Relaxed crystal structures

Mg2TiVN4 (R-3m), relaxed in r2SCAN:
{"group": "R-3m", "cell": {"a": 2.973, "c": 29.778}, "sites": [["Ti", "3a", 0, 0, 0], ["V", "3b", 0, 0, 0.5], ["Mg", "6c", 0, 0, 0.2495], ["N", "6c", 0, 0, 0.1289], ["N", "6c", 0, 0, 0.372]]}

Ba3TiN3 (P63/m), relaxed in r2SCAN:
{"group": "P6_3/m", "cell": {"a": 8.348, "c": 5.622}, "sites": [["Ba", "6h", 0.3624, 0.2823, 0.25], ["Ti", "2c", "1/3", "2/3", 0.25], ["N", "6h", 0.1287, 0.4219, 0.25]]}

NaSr11Ti8V4N24 (Cm), relaxed in r2SCAN:
{"group": "Cm", "cell": {"a": 7.707, "b": 7.705, "c": 22.933, "beta": 90.62}, "sites": [["Na", "2a", 0, 0, 0], ["Sr", "2a", 0.0136, 0, 0.3319], ["Sr", "2a", 0.0242, 0, 0.6687], ["Sr", "2a", 0.503, 0, 0.9953], ["Sr", "2a", 0.5136, 0, 0.3318], ["Sr", "2a", 0.5243, 0, 0.6678], ["Sr", "4b", 0.2563, 0.2498, 0.1031], ["Sr", "4b", 0.2671, 0.25, 0.4407], ["Sr", "4b", 0.2781, 0.2499, 0.78], ["Ti", "2a", 0.009, 0, 0.189], ["Ti", "2a", 0.0198, 0, 0.5267], ["Ti", "2a", 0.5091, 0, 0.1889], ["Ti", "2a", 0.5199, 0, 0.5267], ["Ti", "4b", 0.2609, 0.25, 0.2477], ["Ti", "4b", 0.2717, 0.25, 0.5855], ["V", "2a", 0.0285, 0, 0.8612], ["V", "2a", 0.5254, 0, 0.8568], ["V", "4b", 0.2534, 0.2525, 0.9158], ["N", "2a", 0.0063, 0, 0.1104], ["N", "2a", 0.0172, 0, 0.4473], ["N", "2a", 0.0249, 0, 0.7855], ["N", "2a", 0.2607, 0, 0.2187], ["N", "2a", 0.2708, 0, 0.5567], ["N", "2a", 0.2713, 0, 0.8835], ["N", "2a", 0.5066, 0, 0.1086], ["N", "2a", 0.5174, 0, 0.4473], ["N", "2a", 0.5264, 0, 0.7811], ["N", "2a", 0.7593, 0, 0.2188], ["N", "2a", 0.77, 0, 0.8872], ["N", "2a", 0.7708, 0, 0.5568], ["N", "4b", 0.0096, 0.2493, 0.8837], ["N", "4b", 0.01, 0.2507, 0.2188], ["N", "4b", 0.0208, 0.25, 0.5568], ["N", "4b", 0.2558, 0.2495, 0.9895], ["N", "4b", 0.2635, 0.2499, 0.3277], ["N", "4b", 0.2744, 0.2499, 0.6657]]}

NaSr5Ti4V2N12 (P4mm), relaxed in r2SCAN:
{"group": "P4mm", "cell": {"a": 3.842, "c": 22.906}, "sites": [["Na", "1a", 0, 0, 0.6139], ["Sr", "1a", 0, 0, 0.944], ["Sr", "1a", 0, 0, 0.282], ["Sr", "1b", 0.5, 0.5, 0.3942], ["Sr", "1b", 0.5, 0.5, 0.0532], ["Sr", "1b", 0.5, 0.5, 0.7133], ["Ti", "1a", 0, 0, 0.8018], ["Ti", "1a", 0, 0, 0.141], ["Ti", "1b", 0.5, 0.5, 0.2002], ["Ti", "1b", 0.5, 0.5, 0.861], ["V", "1a", 0, 0, 0.4741], ["V", "1b", 0.5, 0.5, 0.5291], ["N", "1a", 0, 0, 0.3986], ["N", "1a", 0, 0, 0.7228], ["N", "1a", 0, 0, 0.0618], ["N", "1b", 0.5, 0.5, 0.6007], ["N", "1b", 0.5, 0.5, 0.2809], ["N", "1b", 0.5, 0.5, 0.9416], ["N", "2c", 0.5, 0, 0.4957], ["N", "2c", 0.5, 0, 0.8326], ["N", "2c", 0.5, 0, 0.1719]]}

Sr3Ti2VN6 (P21/m), relaxed in PBEsol:
{"group": "P2_1/m", "cell": {"a": 3.864, "b": 3.805, "c": 22.742, "beta": 91.46}, "sites": [["Sr", "2e", 0.1908, 0.25, 0.6086], ["Sr", "2e", 0.2419, 0.25, 0.9457], ["Sr", "2e", 0.2912, 0.25, 0.2801], ["Ti", "2e", 0.2205, 0.25, 0.8025], ["Ti", "2e", 0.2709, 0.25, 0.1399], ["V", "2e", 0.2972, 0.25, 0.4729], ["N", "2e", 0.3, 0.25, 0.3967], ["N", "2e", 0.2083, 0.25, 0.7213], ["N", "2e", 0.2589, 0.25, 0.0594], ["N", "2e", 0.7789, 0.25, 0.5034], ["N", "2e", 0.7245, 0.25, 0.8291], ["N", "2e", 0.7751, 0.25, 0.1677]]}

BaSr2Ti2VN6 (P21/m), relaxed in PBEsol:
{"group": "P2_1/m", "cell": {"a": 3.908, "b": 3.825, "c": 23.177, "beta": 91.18}, "sites": [["Ba", "2e", 0.2024, 0.25, 0.611], ["Sr", "2e", 0.2435, 0.25, 0.9468], ["Sr", "2e", 0.2826, 0.25, 0.2735], ["Ti", "2e", 0.2269, 0.25, 0.8079], ["Ti", "2e", 0.2666, 0.25, 0.1367], ["V", "2e", 0.2923, 0.25, 0.4741], ["N", "2e", 0.2904, 0.25, 0.3996], ["N", "2e", 0.2172, 0.25, 0.7283], ["N", "2e", 0.257, 0.25, 0.0579], ["N", "2e", 0.7721, 0.25, 0.502], ["N", "2e", 0.7297, 0.25, 0.8326], ["N", "2e", 0.7699, 0.25, 0.163]]}

SrCa3Ti3VN8 (P21/m), relaxed in r2SCAN:
{"group": "P2_1/m", "cell": {"a": 3.693, "b": 3.886, "c": 30.107, "beta": 90.33}, "sites": [["Sr", "2e", 0.2319, 0.25, 0.5829], ["Ca", "2e", 0.2424, 0.25, 0.838], ["Ca", "2e", 0.2541, 0.25, 0.087], ["Ca", "2e", 0.2647, 0.25, 0.3362], ["Ti", "2e", 0.2374, 0.25, 0.728], ["Ti", "2e", 0.2489, 0.25, 0.9771], ["Ti", "2e", 0.2605, 0.25, 0.2264], ["V", "2e", 0.2689, 0.25, 0.4773], ["N", "2e", 0.2667, 0.25, 0.419], ["N", "2e", 0.2341, 0.25, 0.6669], ["N", "2e", 0.2461, 0.25, 0.9162], ["N", "2e", 0.2577, 0.25, 0.1655], ["N", "2e", 0.7631, 0.25, 0.504], ["N", "2e", 0.7387, 0.25, 0.7551], ["N", "2e", 0.7502, 0.25, 0.0045], ["N", "2e", 0.7618, 0.25, 0.2539]]}
